Relaxed structures: I41/a SrZnF4(101) on P63mc BeO(10-10)

2 cells of SrZnF4(101) on 6 of BeO(10-10), with [010] along [1-210]; the film is strained by +2.6% and −0.9% in the plane and −0.5% along its normal. The learned potential PET-MAD placed the film on the substrate, for up to three pairs of terminations. DFT then relaxed up to 6 Å on each side of the interface, with the rest of the substrate held and the rest of the film rigid, and the same atoms of each slab alone.

The interface (84 Be, 64 F, 84 O, 16 Sr and 16 Zn atoms), relaxed in r2SCAN+rVV10:
264
Lattice="5.3774 0 0 0 13.0987 0 0 0 48" pbc="T T F"
O 2.688 2.743 6.76
O 5.376 2.743 6.76
O 2.688 7.109 6.76
O 5.376 7.109 6.76
O 2.688 11.475 6.76
O 5.376 11.475 6.76
Be 2.687 4.226 6.983
Be 5.376 4.226 6.983
Be 2.687 8.592 6.983
Be 5.376 8.592 6.983
Be 2.687 12.959 6.983
Be 5.376 12.959 6.983
Be 1.344 2.197 7.394
Be 4.032 2.197 7.394
Be 1.344 6.563 7.394
Be 4.032 6.563 7.394
Be 1.344 10.929 7.394
Be 4.032 10.929 7.394
O 1.342 0.538 7.46
O 4.031 0.538 7.46
O 1.342 4.905 7.46
O 4.031 4.905 7.46
O 1.342 9.271 7.46
O 4.031 9.271 7.46
O 1.343 2.722 9.052
O 4.032 2.722 9.052
Be 1.344 4.351 9.083
Be 4.033 4.351 9.083
O 1.343 7.088 9.052
O 4.032 7.088 9.052
Be 1.344 8.717 9.083
Be 4.033 8.717 9.083
O 1.343 11.454 9.052
O 4.032 11.454 9.052
Be 1.344 13.084 9.083
Be 4.033 13.084 9.083
O 0 0.537 9.811
O 2.689 0.537 9.811
Be 0 2.193 9.804
Be 2.688 2.193 9.804
O 0 4.903 9.811
O 2.689 4.903 9.811
Be 0 6.559 9.804
Be 2.688 6.559 9.804
O 0 9.27 9.811
O 2.689 9.27 9.811
Be 0 10.925 9.804
Be 2.688 10.925 9.804
Be 0 0 11.365
Be 2.689 0 11.365
O 0 2.716 11.365
O 2.689 2.716 11.365
Be 0 4.366 11.365
Be 2.689 4.366 11.365
O 0 7.082 11.365
O 2.689 7.082 11.365
Be 0 8.732 11.365
Be 2.689 8.732 11.365
O 0 11.448 11.365
O 2.689 11.448 11.365
O 1.344 0.533 12.141
O 4.033 0.533 12.141
Be 1.344 2.183 12.141
Be 4.033 2.183 12.141
O 1.344 4.899 12.141
O 4.033 4.899 12.141
Be 1.344 6.549 12.141
Be 4.033 6.549 12.141
O 1.344 9.265 12.141
O 4.033 9.265 12.141
Be 1.344 10.915 12.141
Be 4.033 10.915 12.141
Be 1.344 0 13.694
Be 4.033 0 13.694
O 1.344 2.716 13.694
O 4.033 2.716 13.694
Be 1.344 4.366 13.694
Be 4.033 4.366 13.694
O 1.344 7.082 13.694
O 4.033 7.082 13.694
Be 1.344 8.732 13.694
Be 4.033 8.732 13.694
O 1.344 11.448 13.694
O 4.033 11.448 13.694
O 0 0.533 14.47
O 2.689 0.533 14.47
Be 0 2.183 14.47
Be 2.689 2.183 14.47
O 0 4.899 14.47
O 2.689 4.899 14.47
Be 0 6.549 14.47
Be 2.689 6.549 14.47
O 0 9.265 14.47
O 2.689 9.265 14.47
Be 0 10.915 14.47
Be 2.689 10.915 14.47
Be 0 0 16.022
Be 2.689 0 16.022
O 0 2.716 16.022
O 2.689 2.716 16.022
Be 0 4.366 16.022
Be 2.689 4.366 16.022
O 0 7.082 16.022
O 2.689 7.082 16.022
Be 0 8.732 16.022
Be 2.689 8.732 16.022
O 0 11.448 16.022
O 2.689 11.448 16.022
O 1.344 0.533 16.798
O 4.033 0.533 16.798
Be 1.344 2.183 16.798
Be 4.033 2.183 16.798
O 1.344 4.899 16.798
O 4.033 4.899 16.798
Be 1.344 6.549 16.798
Be 4.033 6.549 16.798
O 1.344 9.265 16.798
O 4.033 9.265 16.798
Be 1.344 10.915 16.798
Be 4.033 10.915 16.798
O 4.035 7.075 18.346
Be 1.355 8.731 18.329
Be 4.025 8.73 18.325
O 4.032 11.455 18.348
Be 1.337 0.01 18.363
Be 4.04 0.01 18.358
O 1.342 2.718 18.372
O 4.034 2.718 18.369
Be 1.33 4.361 18.357
Be 4.044 4.36 18.355
O 1.34 7.075 18.35
O 1.345 11.454 18.356
O 5.376 9.269 19.046
O 2.692 0.544 19.114
O 5.374 0.539 19.14
Be 2.69 2.177 19.137
O 2.69 4.904 19.105
Be 5.372 6.52 19.124
Be 2.69 6.557 19.111
O 2.695 9.263 19.106
Be 2.693 10.911 19.113
Be 5.372 10.928 19.116
Be 5.375 2.174 19.155
O 5.371 4.882 19.171
Be 0.003 8.706 20.526
Be 2.68 4.393 20.612
Be 2.694 0.015 20.671
O 2.692 2.732 20.737
O 2.691 7.088 20.662
O 5.367 7.066 20.671
Be 2.697 8.725 20.693
O 2.699 11.453 20.683
O 5.361 11.453 20.691
O 5.375 2.712 20.761
Be 5.376 4.358 20.806
Be 5.372 13.096 20.768
O 1.313 9.291 21.304
O 4.088 9.278 21.346
O 1.369 0.506 21.428
Be 1.334 2.071 21.447
Be 1.357 6.554 21.422
Be 1.354 10.908 21.369
Be 4.014 10.884 21.408
O 4.009 0.529 21.469
Be 4.045 2.098 21.461
O 1.382 4.925 21.476
O 3.98 4.929 21.53
Be 4.007 6.567 21.451
Zn 0.058 9.269 22.807
Zn 2.675 4.198 22.92
F 1.365 7.163 22.876
F 3.974 7.16 22.945
F 1.308 11.138 22.939
F 1.42 2.43 23.042
F 3.975 2.576 23.098
F 3.993 11.05 23.066
Sr 2.687 13.091 23.643
F 1.597 4.587 24.466
Sr 0.031 6.393 24.588
F 0.24 9.021 24.636
Sr 0.108 2.569 25.149
Sr 2.784 9.268 25.122
F 4.791 0.162 25.213
F 4.042 4.571 25.228
F 1.868 11.521 25.46
F 2.076 1.277 25.806
F 1.91 6.973 25.861
F 4.306 7.601 26.288
Zn 0.178 11.837 26.3
Zn 2.663 5.29 26.432
F 4.182 10.568 26.712
F 1.372 3.94 26.887
F 4.197 2.618 27.241
F 1.466 9.35 27.22
Zn 2.727 1.436 27.626
Zn 0.13 8.084 27.705
F 3.618 5.626 28.057
F 0.929 12.176 28.057
F 0.917 6.483 28.446
F 3.606 13.032 28.446
Sr 0.029 4.128 28.846
Sr 2.718 10.677 28.846
F 1.357 1.983 28.854
F 4.045 8.533 28.854
Sr 0.043 0.27 30.06
F 4.094 2.416 30.056
Sr 2.732 6.819 30.06
F 1.405 8.965 30.056
F 1.839 4.465 30.463
F 4.527 11.014 30.463
F 4.517 5.316 30.852
F 1.828 11.865 30.852
Zn 2.712 2.962 31.274
Zn 0.023 9.511 31.274
F 1.354 1.666 31.672
F 4.043 8.215 31.672
F 4.099 0.358 32.12
F 1.41 6.907 32.12
Zn 0.047 5.618 32.519
Zn 2.735 12.168 32.519
F 3.618 3.258 32.942
F 0.929 9.807 32.942
F 0.917 4.114 33.331
F 3.606 10.663 33.331
Sr 0.029 1.759 33.731
F 4.045 6.164 33.74
Sr 2.718 8.309 33.731
F 1.357 12.714 33.74
F 4.094 0.048 34.941
Sr 2.732 4.451 34.946
F 1.405 6.597 34.941
Sr 0.043 11 34.946
F 1.839 2.096 35.349
F 4.527 8.646 35.349
F 4.517 2.947 35.737
F 1.828 9.497 35.737
Zn 2.712 0.594 36.159
Zn 0.023 7.143 36.159
F 4.048 5.838 36.52
F 1.359 12.387 36.52
F 1.359 4.523 36.95
F 4.048 11.073 36.95
Zn 0.135 3.092 37.383
Zn 2.824 9.642 37.383
F 3.693 0.958 37.787
F 1.005 7.507 37.787
F 1.023 1.603 38.157
F 3.712 8.152 38.157
F 4.212 3.839 38.63
Sr 2.666 5.842 38.557
F 1.523 10.389 38.63
Sr 5.355 12.391 38.557
F 1.473 3.881 39.665
F 4.162 10.43 39.665
Sr 2.893 1.945 39.918
Sr 0.204 8.494 39.918
F 4.203 6.362 40.273
F 1.515 12.911 40.273
Zn 5.355 4.817 40.499
F 1.297 6.368 40.517
Zn 2.666 11.367 40.499
F 3.986 12.917 40.517
F 4.402 3.379 41.259
F 1.713 9.928 41.259

The strained slab of I41/a SrZnF4(101) alone (64 F, 16 Sr and 16 Zn atoms), relaxed in r2SCAN+rVV10:
96
Lattice="5.3774 0 0 0 13.0987 0 0 0 32" pbc="T T F"
F 3.697 5.184 6.647
F 1.009 11.733 6.646
F 1.43 2.222 7.402
Zn 2.737 3.757 7.409
F 4.119 8.771 7.402
Zn 0.048 10.307 7.409
F 3.899 2.218 7.626
F 1.209 8.768 7.626
Sr 2.511 0.086 7.987
Sr 5.2 6.636 7.987
F 1.242 4.704 8.228
F 3.93 11.253 8.227
Sr 0.049 2.746 9.346
F 3.882 4.754 9.269
Sr 2.737 9.295 9.346
F 1.193 11.304 9.27
F 4.38 0.428 9.741
F 1.692 6.978 9.741
F 1.706 1.071 10.113
F 4.394 7.621 10.113
Zn 2.589 5.496 10.53
Zn 5.278 12.045 10.53
F 1.371 4.056 10.943
F 4.059 10.605 10.943
F 4.048 2.75 11.372
F 1.359 9.299 11.372
Zn 2.708 1.437 11.732
Zn 0.02 7.986 11.732
F 3.591 5.629 12.165
F 0.902 12.178 12.165
F 0.891 6.485 12.554
F 3.579 13.034 12.554
F 1.33 1.986 12.963
Sr 0.002 4.13 12.954
F 4.019 8.535 12.963
Sr 2.691 10.68 12.954
Sr 0.016 0.272 14.168
F 4.067 2.418 14.164
Sr 2.705 6.822 14.168
F 1.378 8.968 14.164
F 1.812 4.467 14.571
F 4.5 11.017 14.571
F 4.49 5.318 14.96
F 1.802 11.868 14.96
Zn 2.685 2.964 15.382
Zn 5.374 9.514 15.382
F 1.327 1.668 15.78
F 4.016 8.217 15.78
F 4.072 0.36 16.228
F 1.383 6.91 16.228
Zn 0.02 5.621 16.627
Zn 2.709 12.17 16.627
F 3.591 3.26 17.05
F 0.902 9.81 17.05
F 0.891 4.116 17.439
F 3.579 10.666 17.439
Sr 0.002 1.762 17.839
F 4.019 6.167 17.848
Sr 2.691 8.311 17.839
F 1.33 12.716 17.848
F 4.067 0.05 19.049
F 1.378 6.599 19.049
Sr 2.705 4.453 19.054
Sr 0.016 11.002 19.054
F 1.812 2.099 19.457
F 4.5 8.648 19.457
F 4.49 2.95 19.845
F 1.802 9.499 19.845
Zn 2.685 0.596 20.267
Zn 5.374 7.145 20.267
F 4.021 5.84 20.628
F 1.333 12.389 20.628
F 1.333 4.526 21.058
F 4.021 11.075 21.058
Zn 0.108 3.095 21.491
Zn 2.797 9.644 21.491
F 3.667 0.96 21.895
F 0.978 7.51 21.895
F 0.996 1.605 22.265
F 3.685 8.154 22.265
F 4.185 3.842 22.738
Sr 2.639 5.844 22.665
F 1.496 10.391 22.738
Sr 5.328 12.394 22.665
F 1.446 3.883 23.773
F 4.135 10.432 23.773
Sr 2.866 1.947 24.026
Sr 0.177 8.496 24.026
F 4.176 6.364 24.381
F 1.488 12.913 24.381
Zn 5.328 4.82 24.607
F 1.27 6.37 24.625
Zn 2.639 11.369 24.607
F 3.959 12.919 24.625
F 4.375 3.381 25.367
F 1.687 9.931 25.367
